Relaxed structures: I4/mmm Ba2ZrO4(001) on Pm-3m SrTiO3(100)

4 cells of Ba2ZrO4(001) on 5 of SrTiO3(100), with [100] along [012]; the film is strained by +4.3% and +4.3% in the plane and −2.4% along its normal. The learned potential PET-MAD placed the film on the substrate, for up to three pairs of terminations. DFT then relaxed up to 6 Å on each side of the interface, with the rest of the substrate held and the rest of the film rigid, and the same atoms of each slab alone.

The interface (24 Ba, 123 O, 25 Sr, 25 Ti and 12 Zr atoms), relaxed in r2SCAN+rVV10:
209
Lattice="3.902 7.804 0 -7.804 3.902 0 0 0 50.4" pbc="T T F"
O -1.954 1.948 6.623
O -5.856 5.85 6.623
O -1.954 5.85 6.623
O 1.948 5.85 6.623
O -1.954 9.752 6.623
Sr -7.8 3.904 6.832
Sr -3.898 3.904 6.832
Sr 0.004 3.904 6.832
Sr -3.898 7.806 6.832
Sr 0.004 7.806 6.832
Ti -1.95 1.952 8.524
Ti -5.852 5.854 8.524
Ti -1.95 5.854 8.524
Ti 1.952 5.854 8.524
Ti -1.95 9.756 8.524
O -0.001 1.949 8.569
O -5.854 3.9 8.568
O -1.952 3.9 8.568
O 1.95 3.9 8.568
O -3.903 5.851 8.569
O -0.001 5.851 8.569
O -1.952 7.802 8.568
O 1.95 7.802 8.568
O -3.903 9.753 8.569
O -0.001 9.753 8.569
O -1.952 1.949 10.535
O -5.854 5.851 10.535
O -1.952 5.851 10.535
O 1.95 5.851 10.535
O -1.952 9.753 10.535
Sr -7.802 3.903 10.577
Sr -3.9 3.903 10.577
Sr 0.002 3.903 10.577
Sr -3.9 7.805 10.577
Sr 0.002 7.805 10.577
O -3.902 1.951 12.47
Ti -1.951 1.951 12.47
O 0 1.951 12.47
O -5.853 3.902 12.47
O -1.951 3.902 12.47
O 1.951 3.902 12.47
Ti -5.853 5.853 12.47
O -3.902 5.853 12.47
Ti -1.951 5.853 12.47
O 0 5.853 12.47
Ti 1.951 5.853 12.47
O -1.951 7.804 12.47
O 1.951 7.804 12.47
O -3.902 9.755 12.47
Ti -1.951 9.755 12.47
Sr 0 0 14.421
O -1.951 1.951 14.421
Sr -3.902 3.902 14.421
Sr 0 3.902 14.421
O -5.853 5.853 14.421
O -1.951 5.853 14.421
O 1.951 5.853 14.421
Sr -3.902 7.804 14.421
Sr 0 7.804 14.421
O -1.951 9.755 14.421
O -3.902 1.951 16.372
Ti -1.951 1.951 16.372
O 0 1.951 16.372
O -5.853 3.902 16.372
O -1.951 3.902 16.372
O 1.951 3.902 16.372
Ti -5.853 5.853 16.372
O -3.902 5.853 16.372
Ti -1.951 5.853 16.372
O 0 5.853 16.372
Ti 1.951 5.853 16.372
O -1.951 7.804 16.372
O 1.951 7.804 16.372
O -3.902 9.755 16.372
Ti -1.951 9.755 16.372
Sr 0 0 18.323
O -1.951 1.951 18.323
Sr -3.902 3.902 18.323
Sr 0 3.902 18.323
O -5.853 5.853 18.323
O -1.951 5.853 18.323
O 1.951 5.853 18.323
Sr -3.902 7.804 18.323
Sr 0 7.804 18.323
O -1.951 9.755 18.323
Ti -1.979 1.934 20.214
Ti 1.943 5.839 20.203
Ti -1.973 9.745 20.217
O -3.893 1.949 20.28
O 0.001 1.96 20.281
O -5.843 3.904 20.287
O -1.943 3.89 20.268
O 1.964 3.928 20.279
Ti -1.963 5.815 20.343
Ti -5.865 5.858 20.343
O -3.893 5.861 20.288
O 0.018 5.865 20.264
O -1.943 7.818 20.303
O 1.964 7.816 20.255
O -3.896 9.776 20.255
O -1.888 1.951 22.218
O -5.842 5.878 22.25
O 1.914 5.904 22.186
O -1.97 9.78 22.195
Sr -0.011 3.886 22.333
Sr -7.72 4.002 22.282
Sr -3.935 4.051 22.343
O -1.933 5.807 22.25
Sr -3.865 7.64 22.349
Sr -0.126 7.697 22.293
Ti 2.022 5.878 23.938
Ti -2.079 1.881 23.978
O -3.917 2.018 24.02
Ti -1.971 9.773 23.968
O -3.898 9.75 24.067
O 0.045 5.829 24.244
O 1.932 7.81 24.212
O -5.774 7.886 24.199
O -0.008 1.976 24.261
O -1.978 3.8 24.338
O -5.829 3.897 24.294
O -1.931 7.907 24.3
O -3.836 5.862 24.356
Ti -5.943 5.972 24.517
Ti -1.894 5.674 24.565
O -5.862 6.182 26.346
O -1.889 5.621 26.407
Ba -3.562 7.971 26.389
Ba -4.286 3.821 26.465
Ba 0.878 6.384 26.809
O 0.486 9.037 26.825
O -4.263 10.707 26.835
Ba -0.78 1.782 26.87
O 0.053 4.011 28.505
O -2.768 3.219 28.642
O -3.862 5.961 28.648
O -4.921 8.701 28.632
Zr -1.872 5.072 28.711
Zr -5.831 6.857 28.742
O -1.873 9.897 28.671
Zr -3.821 10.808 28.739
O -6.875 4.933 28.846
O -0.825 7.013 28.818
Zr 0.032 8.931 28.759
O 2.005 7.923 28.976
Ba -2.919 7.952 30.549
Ba -1.018 2.126 30.582
Ba -4.776 3.983 30.556
Ba 1.128 5.909 30.57
O -1.837 5.039 30.703
O -5.866 6.914 30.718
O 0.136 9.289 30.815
O -3.933 10.43 30.812
O -0.919 2.061 33.145
O -4.821 4.012 33.145
O 1.032 5.963 33.145
O -2.87 7.914 33.145
Ba -1.896 4.99 33.322
Ba -5.798 6.941 33.322
Ba 0.055 8.892 33.322
Ba -3.847 10.843 33.322
Zr -0.92 2.064 35.227
O -2.871 3.038 35.226
Zr -4.822 4.015 35.227
O 0.057 4.014 35.226
O -6.773 4.989 35.226
O -3.845 5.964 35.226
Zr 1.032 5.966 35.227
O -0.92 6.94 35.226
Zr -2.871 7.917 35.227
O 2.008 7.915 35.226
O -4.822 8.891 35.226
O -1.894 9.867 35.226
Ba -1.895 4.991 37.131
Ba -5.797 6.942 37.131
Ba 0.056 8.893 37.131
Ba -3.846 10.844 37.131
O -0.919 2.064 37.309
O -4.821 4.015 37.309
O 1.032 5.966 37.309
O -2.87 7.917 37.309
O -1.979 4.878 39.679
O -5.881 6.829 39.679
O -0.028 8.78 39.679
O -3.93 10.731 39.679
Ba -0.888 2.121 39.859
Ba -4.79 4.072 39.859
Ba 1.063 6.023 39.859
Ba -2.839 7.974 39.859
O -2.91 2.997 41.754
O 0.039 4.016 41.783
O -6.812 4.948 41.754
Zr -1.859 5.053 41.775
O -3.863 5.967 41.783
O -0.959 6.899 41.754
Zr -5.761 7.004 41.775
O 1.99 7.918 41.783
O -4.861 8.85 41.754
Zr 0.092 8.955 41.775
O -1.912 9.869 41.783
Zr -3.81 10.906 41.775
Ba -0.778 2.301 43.674
Ba -4.68 4.252 43.674
Ba 1.173 6.203 43.674
Ba -2.729 8.154 43.674
O -2.051 4.745 43.788
O -5.953 6.696 43.788
O -0.1 8.647 43.788
O -4.002 10.598 43.788

The strained slab of I4/mmm Ba2ZrO4(001) alone (24 Ba, 48 O and 12 Zr atoms), relaxed in r2SCAN+rVV10:
84
Lattice="3.902 7.804 0 -7.804 3.902 0 0 0 30.24" pbc="T T F"
O -1.526 4.891 6.571
O -6.025 6.649 6.572
O -0.172 8.599 6.571
O -3.478 10.745 6.571
Ba -0.826 2.299 6.696
Ba -5.031 4.151 6.695
Ba 0.822 6.101 6.695
Ba -2.777 8.153 6.695
O -2.901 3.033 8.441
O -3.81 5.981 8.435
O 2.043 7.932 8.435
O -4.851 8.886 8.441
Zr -1.927 5.056 8.567
Zr -5.804 7.017 8.567
Zr 0.049 8.968 8.567
Zr -3.878 10.909 8.567
O 0.095 3.991 8.702
O -6.782 4.952 8.696
O -0.93 6.902 8.696
O -1.857 9.844 8.701
Ba -0.997 2.11 10.479
Ba -4.782 4.109 10.48
Ba 1.071 6.06 10.48
Ba -2.947 7.963 10.479
O -2.029 4.81 10.644
O -5.568 6.866 10.644
O 0.284 8.817 10.643
O -3.979 10.663 10.644
O -0.914 2.067 13.031
O -4.816 4.018 13.031
O 1.037 5.969 13.031
O -2.865 7.92 13.031
Ba -1.891 4.996 13.208
Ba -5.793 6.947 13.208
Ba 0.06 8.898 13.208
Ba -3.842 10.849 13.208
Zr -0.915 2.069 15.113
O -2.867 3.044 15.112
Zr -4.817 4.02 15.113
O 0.061 4.019 15.112
O -6.769 4.995 15.112
O -3.841 5.97 15.112
Zr 1.036 5.971 15.113
O -0.916 6.946 15.112
Zr -2.866 7.922 15.113
O 2.012 7.921 15.112
O -4.818 8.897 15.112
O -1.89 9.872 15.112
Ba -1.89 4.997 17.017
Ba -5.792 6.947 17.017
Ba 0.061 8.899 17.017
Ba -3.841 10.85 17.017
O -0.914 2.07 17.195
O -4.816 4.021 17.195
O 1.036 5.971 17.195
O -2.865 7.922 17.195
O -1.975 4.884 19.565
O -5.877 6.835 19.565
O -0.024 8.786 19.565
O -3.926 10.737 19.565
Ba -0.883 2.126 19.746
Ba -4.785 4.077 19.746
Ba 1.068 6.028 19.746
Ba -2.834 7.979 19.746
O -2.905 3.003 21.64
O -6.807 4.954 21.64
O -0.954 6.904 21.64
O -4.856 8.855 21.64
O 0.044 4.021 21.669
Zr -1.855 5.059 21.661
O -3.858 5.972 21.669
Zr -5.757 7.01 21.661
O 1.995 7.923 21.669
Zr 0.096 8.961 21.661
O -1.907 9.874 21.669
Zr -3.806 10.911 21.661
Ba -0.773 2.307 23.56
Ba -4.675 4.258 23.56
Ba 1.178 6.209 23.56
Ba -2.724 8.16 23.56
O -2.046 4.751 23.675
O -5.948 6.702 23.675
O -0.095 8.653 23.675
O -3.997 10.604 23.675

The interface (24 Ba, 123 O, 25 Sr, 25 Ti and 12 Zr atoms), relaxed in r2SCAN+rVV10:
209
Lattice="3.902 7.804 0 -7.804 3.902 0 0 0 50.4" pbc="T T F"
Ti -2.012 1.904 6.749
O -3.856 1.98 6.661
O 0.046 1.979 6.661
O -5.815 3.937 6.655
O -1.913 3.937 6.655
Ti -5.914 5.806 6.749
Ti -2.012 5.806 6.749
Ti 1.89 5.806 6.749
O -3.856 5.881 6.661
O 0.046 5.881 6.661
O -5.815 7.839 6.655
O -1.913 7.839 6.655
O 1.989 7.839 6.655
Ti -2.012 9.708 6.749
O -3.856 9.783 6.661
Sr -3.937 3.886 8.489
Sr -0.035 3.886 8.489
Sr -3.937 7.787 8.489
Sr -0.035 7.787 8.489
Sr 3.867 7.787 8.489
O -1.932 1.957 8.59
O -5.834 5.859 8.59
O -1.932 5.859 8.59
O 1.97 5.859 8.59
O -1.932 9.761 8.59
O -3.88 1.952 10.54
O 0.022 1.952 10.54
O -5.825 3.902 10.541
O -1.923 3.902 10.541
O -3.88 5.854 10.54
O 0.022 5.854 10.54
O -5.825 7.804 10.541
O -1.923 7.804 10.541
O 1.979 7.804 10.541
O -3.88 9.756 10.54
Ti -1.994 1.948 10.557
Ti -5.896 5.85 10.557
Ti -1.994 5.85 10.557
Ti 1.908 5.85 10.557
Ti -1.994 9.752 10.557
Sr 0 0 12.479
O -1.951 1.951 12.479
Sr -3.902 3.902 12.479
Sr 0 3.902 12.479
O -5.853 5.853 12.479
O -1.951 5.853 12.479
O 1.951 5.853 12.479
Sr -3.902 7.804 12.479
Sr 0 7.804 12.479
O -1.951 9.755 12.479
O -3.902 1.951 14.43
Ti -1.951 1.951 14.43
O 0 1.951 14.43
O -5.853 3.902 14.43
O -1.951 3.902 14.43
O 1.951 3.902 14.43
Ti -5.853 5.853 14.43
O -3.902 5.853 14.43
Ti -1.951 5.853 14.43
O 0 5.853 14.43
Ti 1.951 5.853 14.43
O -1.951 7.804 14.43
O 1.951 7.804 14.43
O -3.902 9.755 14.43
Ti -1.951 9.755 14.43
Sr 0 0 16.381
O -1.951 1.951 16.381
Sr -3.902 3.902 16.381
Sr 0 3.902 16.381
O -5.853 5.853 16.381
O -1.951 5.853 16.381
O 1.951 5.853 16.381
Sr -3.902 7.804 16.381
Sr 0 7.804 16.381
O -1.951 9.755 16.381
O -3.902 1.951 18.332
Ti -1.951 1.951 18.332
O 0 1.951 18.332
O -5.853 3.902 18.332
O -1.951 3.902 18.332
O 1.951 3.902 18.332
Ti -5.853 5.853 18.332
O -3.902 5.853 18.332
Ti -1.951 5.853 18.332
O 0 5.853 18.332
Ti 1.951 5.853 18.332
O -1.951 7.804 18.332
O 1.951 7.804 18.332
O -3.902 9.755 18.332
Ti -1.951 9.755 18.332
Sr -7.786 3.898 20.243
Sr -3.898 3.908 20.209
O -1.934 5.854 20.249
Sr -3.913 7.799 20.237
Sr -0.002 7.82 20.25
O -1.93 1.941 20.277
Sr -0.007 3.923 20.252
O 1.944 5.835 20.316
O -5.878 5.865 20.274
O -1.963 9.748 20.269
O -3.931 5.861 22.118
O -1.952 7.815 22.138
O 0.027 1.896 22.207
O -5.849 3.849 22.182
O -1.908 3.92 22.183
O 0.032 9.733 22.232
Ti -1.863 1.966 22.253
Ti -5.883 5.841 22.266
Ti -1.977 5.942 22.252
O -0.014 5.914 22.279
Ti 1.933 5.894 22.286
O 1.984 7.81 22.267
O -3.919 9.708 22.286
Ti -1.969 9.716 22.262
O 1.874 3.885 22.352
Sr -3.83 3.868 23.736
Sr -0.159 4.2 24.099
O -2.156 5.918 24.122
Sr -4.142 7.683 24.077
Sr 0.125 8.019 24.091
Sr -3.754 11.573 24.091
O -1.825 2.07 24.185
O -5.735 5.61 24.198
O -1.915 9.657 24.206
O 1.898 5.923 24.256
O -0.789 4.814 26.639
O -4.894 7.458 26.647
O 0.493 8.768 26.616
O -3.399 11.322 26.623
Ba -0.785 2.152 26.701
Ba -4.705 4.717 26.696
Ba -2.291 8.48 26.777
Ba 1.6 6.144 26.851
O -3.225 6.137 28.493
O -2.354 3.212 28.587
Zr -1.356 5.231 28.567
O -6.21 5.389 28.599
Zr 0.51 9.179 28.643
O -1.381 10.193 28.598
O -0.469 7.154 28.682
Zr -5.237 7.309 28.703
O 2.517 8.212 28.729
Zr -3.357 11.187 28.719
O -4.211 9.27 28.787
O 0.762 4.33 28.89
Ba -0.405 2.379 30.532
Ba -4.256 4.356 30.526
Ba 1.477 6.342 30.558
Ba -2.312 8.11 30.55
O -7.106 3.581 30.744
O -1.377 5.118 30.684
O -4.892 7.098 30.727
O 0.494 9.033 30.714
O -0.361 2.342 33.102
O -4.263 4.293 33.102
O 1.59 6.244 33.102
O -2.312 8.195 33.102
Ba -1.338 5.271 33.279
Ba -5.24 7.222 33.279
Ba 0.613 9.173 33.279
Ba -3.289 11.124 33.279
Zr -0.362 2.345 35.183
O -2.314 3.319 35.182
Zr -4.264 4.296 35.183
O 0.614 4.295 35.182
O -6.216 5.27 35.182
O -3.288 6.246 35.182
Zr 1.589 6.247 35.183
O -0.363 7.221 35.182
Zr -2.313 8.198 35.183
O 2.565 8.197 35.182
O -4.265 9.172 35.182
O -1.337 10.148 35.182
Ba -1.338 5.272 37.087
Ba -5.239 7.223 37.087
Ba 0.613 9.174 37.087
Ba -3.289 11.125 37.087
O -0.362 2.345 37.265
O -4.264 4.296 37.265
O 1.589 6.247 37.265
O -2.313 8.198 37.265
O -1.422 5.159 39.636
O -5.324 7.11 39.636
O 0.529 9.061 39.636
O -3.373 11.012 39.636
Ba -0.33 2.402 39.816
Ba -4.232 4.353 39.816
Ba 1.621 6.304 39.816
Ba -2.281 8.255 39.816
O -2.352 3.278 41.711
O 0.597 4.297 41.739
O -6.254 5.229 41.711
Zr -1.302 5.334 41.731
O -3.305 6.248 41.739
O -0.401 7.18 41.711
Zr -5.204 7.285 41.731
O 2.548 8.199 41.739
O -4.303 9.131 41.711
Zr 0.649 9.236 41.731
O -1.354 10.15 41.739
Zr -3.253 11.187 41.731
Ba -0.22 2.583 43.63
Ba -4.122 4.534 43.63
Ba 1.73 6.484 43.63
Ba -2.171 8.435 43.63
O -1.494 5.026 43.745
O -5.396 6.977 43.745
O 0.457 8.928 43.745
O -3.445 10.879 43.745
